Relaxed crystal structures

VO (Cmcm), relaxed in r2SCAN:
{"group": "Cmcm", "cell": {"a": 2.868, "b": 5.131, "c": 5.261}, "sites": [["V", "4a", 0, 0, 0], ["O", "4c", 0, 0.3268, 0.25]]}
